Relaxed structures from a DFT study of interstitial Cl in amorphous In-Ga-Zn oxide (In:Ga:Zn = 1:1:2)

They can include metastable forms and reference structures, such as a clean host or a free molecule. Learned potentials proposed many of the starting structures, and made any amorphous part.

A periodic cell (ClGa18In18O90Zn36, charge -1), relaxed in r2SCAN:
163
Lattice="12.9094 0 0 0 12.9094 0 0 0 12.9094" pbc="T T T"
Ga 9.484 0.19 0.036
O 7.456 8.896 0.141
O 6.065 5.976 0.184
Ga 7.501 2.653 0.323
O 3.883 3.721 0.33
Ga 9.244 8.4 0.263
O 2.745 10.429 0.356
Zn 3.901 11.912 0.417
In 11.111 5.607 0.548
O 2.64 7.212 0.546
O 0.409 4.77 0.553
O 0.768 0.237 0.744
O 6.66 1.076 0.692
O 9.257 6.621 0.654
Ga 3.553 8.828 0.669
O 5.775 11.585 0.755
Ga 12.081 8.929 0.957
O 3.598 0.82 1.192
Zn 12.3 11.899 1.227
Zn 7.627 5.902 1.272
Zn 6.345 9.852 1.417
O 10.337 9.225 1.49
O 10.876 3.733 1.556
In 0.945 6.675 1.597
O 9.112 12.285 1.608
O 7.625 3.863 1.747
Ga 1.931 0.789 1.989
O 4.774 8.851 2.022
Zn 7.215 12.38 2.033
Zn 5.234 1.322 2.111
O 0.55 8.675 2.113
In 3.127 3.992 2.2
In 12.807 3.905 2.469
O 11.961 6.18 2.481
O 1.548 2.538 2.58
Zn 9.407 3.967 2.699
O 7.404 10.527 2.924
O 1.694 5.297 3.038
In 9.548 10.555 2.951
O 11.918 11.067 2.967
Zn 6.137 4.446 3.061
O 4.452 5.457 3.079
O 6.986 6.384 3.061
O 4.606 2.822 3.162
In 5.108 7.391 3.432
O 6.473 0.647 3.457
O 2.075 12.845 3.59
O 12.113 1.163 3.832
Zn 0.112 9.481 3.785
O 9.467 5.417 4.122
Zn 8.38 7.133 4.129
O 9.134 2.608 4.223
O 9.471 8.776 4.22
Ga 11.628 12.342 4.301
O 9.822 12.045 4.434
Zn 1.119 1.333 4.474
Ga 7.535 1.717 4.478
O 12.243 4.173 4.479
Zn 2.948 5.608 4.524
In 11.562 6.228 4.509
Zn 6.472 10.245 4.582
Zn 2.954 11.502 4.668
O 6.596 3.416 4.801
O 1.606 10.079 4.833
O 4.905 11.389 4.926
In 11.137 2.562 4.988
Ga 4.692 2.922 5.034
O 6.04 8.415 4.964
O 3.509 7.31 5.105
O 12.787 7.963 5.138
Zn 8.322 4.281 5.242
O 3.339 4.04 5.509
Zn 1.878 8.264 5.682
Ga 5.62 12.879 5.714
O 7.383 0.61 5.943
O 12.376 12.145 5.95
Ga 9.044 9.014 5.999
Zn 8.829 12.205 6.035
O 4.622 1.458 6.067
O 7.839 10.445 6.132
O 1.16 1.975 6.186
O 8.33 7.284 6.213
Zn 0.853 10.912 6.449
O 11.153 6.254 6.562
Zn 1.978 3.584 6.734
In 4.917 8.033 6.662
O 2.583 11.944 6.698
O 10.823 2.108 6.914
O 3.136 9.248 7.031
O 8.889 4.336 7.055
Ga 9.428 6.135 7.115
O 10.457 9.241 7.153
Zn 11.503 0.307 7.33
Zn 1.768 0.655 7.426
In 12.128 7.975 7.358
Ga 3.946 10.933 7.539
O 5.428 12.204 7.535
O 1.195 7.281 7.631
O 9.748 12.485 7.689
O 5.824 6.565 7.932
Zn 6.918 10.83 7.861
O 5.45 9.619 7.99
Ga 9.852 3.123 8.075
O 0.327 10.071 8.149
Zn 5.058 1.045 8.323
O 3.157 5 8.303
Zn 10.202 10.607 8.412
O 1.11 3.639 8.489
O 0.071 0.592 8.557
Zn 1.267 5.656 8.754
In 1.974 8.908 8.81
O 3.059 0.918 8.925
O 5.053 2.854 8.94
O 9.32 6.678 8.866
Ga 4.479 5.982 9.007
O 11.063 4.063 9.104
Zn 7.403 6.884 9.066
O 8.33 10.795 9.126
Zn 12.734 2.437 9.192
Zn 12.893 11.678 9.346
In 3.075 3.159 9.434
O 11.985 7.039 9.398
O 3.666 7.672 9.447
O 3.336 10.821 9.396
In 8.748 0.006 9.545
O 9.418 2.013 9.519
Ga 10.701 5.795 9.769
O 6.756 0.774 9.902
O 11.062 11.476 9.874
Zn 6.569 2.697 10.085
Cl 7.739 4.66 10.058
In 4.943 9.342 10.065
Ga 2.925 12.501 10.214
O 6.818 8.167 10.359
O 4.382 5.41 10.811
O 1.269 5.748 10.77
O 1.467 8.693 10.875
O 6.056 10.853 10.875
O 1.213 12.113 10.886
Zn 12.893 7.377 11.041
In 7.922 9.973 11.019
In 10.381 3.02 11.142
O 12.385 2.404 11.155
O 2.222 2.674 11.238
In 2.904 6.955 11.377
O 10.632 5.068 11.487
O 4.08 0.142 11.571
O 9.783 9.274 11.628
Zn 10.982 10.834 11.645
O 8.476 12.233 11.609
Zn 0.924 4.004 11.777
In 6.273 12.708 11.79
Zn 0.051 0.686 11.897
Zn 1.348 10.377 11.934
O 6.245 3.152 11.977
O 4.453 8.432 11.969
Zn 6.246 7.58 12.14
Ga 5.181 4.619 12.286
Zn 3.521 1.922 12.424
O 9.141 2.04 12.571
O 11.23 12.69 12.572
O 12.213 7.378 12.841
O 12.51 10.357 12.804

A periodic cell (ClGa18In18O90Zn36, charge -1), relaxed in HSE06:
163
Lattice="12.9094 0 0 0 12.9094 0 0 0 12.9094" pbc="T T T"
Ga 9.484 0.191 0.04
O 7.456 8.893 0.145
O 6.079 5.988 0.183
Ga 7.511 2.66 0.308
O 3.921 3.719 0.349
Ga 9.239 8.402 0.269
O 2.754 10.432 0.366
Zn 3.912 11.919 0.412
In 11.112 5.607 0.549
O 2.62 7.231 0.536
O 0.406 4.785 0.554
O 6.647 1.095 0.657
O 9.27 6.628 0.669
Ga 3.552 8.83 0.675
O 0.759 0.244 0.76
O 5.786 11.594 0.752
Ga 12.068 8.923 0.959
O 3.59 0.824 1.189
Zn 12.302 11.891 1.232
Zn 7.633 5.907 1.273
Zn 6.344 9.858 1.418
O 10.328 9.238 1.488
O 10.893 3.746 1.56
In 0.944 6.674 1.595
O 9.111 12.296 1.613
O 7.633 3.863 1.738
Ga 1.93 0.8 1.989
O 4.779 8.829 2.018
Zn 7.215 12.387 2.026
Zn 5.233 1.344 2.093
O 0.531 8.656 2.114
In 3.136 3.994 2.197
In 12.815 3.921 2.463
O 11.976 6.167 2.49
O 1.545 2.553 2.561
Zn 9.412 3.958 2.693
O 7.406 10.531 2.922
In 9.538 10.558 2.95
O 1.712 5.298 3.021
O 11.918 11.062 2.976
Zn 6.146 4.453 3.061
O 4.461 5.465 3.077
O 6.991 6.387 3.068
O 4.597 2.83 3.171
O 6.483 0.674 3.424
In 5.118 7.389 3.438
O 2.08 12.854 3.585
O 12.095 1.151 3.849
Zn 0.114 9.466 3.787
O 9.483 5.41 4.121
Zn 8.405 7.123 4.128
O 9.134 2.605 4.22
O 9.461 8.79 4.218
Ga 11.621 12.328 4.308
O 9.822 12.025 4.438
Zn 1.096 1.323 4.467
Ga 7.532 1.721 4.465
O 12.243 4.157 4.47
Zn 2.968 5.605 4.516
In 11.579 6.207 4.514
Zn 6.477 10.238 4.582
Zn 2.95 11.501 4.662
O 6.599 3.416 4.797
O 1.603 10.073 4.835
O 4.913 11.405 4.887
In 11.128 2.56 4.978
Ga 4.7 2.934 5.035
O 6.016 8.417 4.972
O 3.51 7.309 5.111
O 12.788 7.942 5.145
Zn 8.332 4.274 5.242
O 3.359 4.053 5.53
Zn 1.88 8.263 5.684
Ga 5.622 12.868 5.702
O 7.38 0.596 5.909
Ga 9.053 9.008 5.998
O 12.37 12.142 5.952
Zn 8.826 12.195 6.037
O 4.653 1.466 6.064
O 7.842 10.432 6.141
O 1.191 1.962 6.176
O 8.348 7.277 6.205
Zn 0.852 10.91 6.449
O 11.154 6.252 6.556
Zn 1.974 3.576 6.723
In 4.905 8.041 6.664
O 2.587 11.937 6.697
O 10.82 2.113 6.897
O 8.916 4.329 7.044
O 3.134 9.244 7.044
Ga 9.434 6.129 7.115
O 10.461 9.224 7.16
Zn 11.486 0.308 7.327
Zn 1.74 0.637 7.43
In 12.121 7.956 7.363
O 5.415 12.203 7.519
Ga 3.937 10.932 7.554
O 1.179 7.284 7.654
O 9.734 12.478 7.699
O 5.796 6.585 7.937
Zn 6.91 10.824 7.863
O 5.436 9.623 7.996
Ga 9.866 3.121 8.079
Zn 4.981 1.075 8.224
O 0.342 10.073 8.151
O 3.158 5.001 8.338
Zn 10.185 10.597 8.419
O 1.12 3.631 8.485
O 0.053 0.585 8.557
Zn 1.274 5.652 8.768
In 1.966 8.907 8.812
O 3.032 0.918 8.927
O 5.024 2.835 8.944
O 9.308 6.664 8.864
Ga 4.467 6.002 9.025
O 11.064 4.067 9.108
Zn 7.389 6.876 9.07
O 8.319 10.799 9.137
Zn 12.74 2.431 9.197
In 3.063 3.159 9.435
O 11.957 7.04 9.411
O 3.344 10.828 9.404
Zn 12.895 11.672 9.355
O 9.476 1.987 9.518
O 3.656 7.689 9.457
In 8.758 0.001 9.559
Ga 10.684 5.79 9.779
O 6.796 0.764 9.936
O 11.07 11.449 9.874
Cl 7.745 4.609 9.95
Zn 6.539 2.669 10.082
In 4.942 9.347 10.066
Ga 2.93 12.504 10.219
O 6.811 8.169 10.357
O 4.393 5.457 10.833
O 1.274 5.766 10.776
O 1.46 8.7 10.87
O 6.06 10.837 10.893
O 1.222 12.115 10.89
Zn 12.886 7.387 11.04
In 7.919 9.961 11.015
In 10.389 3.013 11.14
O 12.389 2.408 11.16
O 2.246 2.708 11.247
In 2.896 6.979 11.378
O 10.606 5.054 11.494
O 4.09 0.143 11.566
O 9.766 9.272 11.634
O 8.493 12.222 11.615
Zn 10.972 10.831 11.651
Zn 0.927 4.02 11.778
In 6.287 12.695 11.784
Zn 0.036 0.684 11.916
Zn 1.349 10.379 11.948
O 6.286 3.207 11.961
O 4.441 8.446 11.968
Zn 6.23 7.598 12.144
Ga 5.191 4.638 12.29
Zn 3.532 1.925 12.424
O 9.155 2.042 12.573
O 11.225 12.684 12.58
O 12.195 7.376 12.843
O 12.505 10.348 12.811
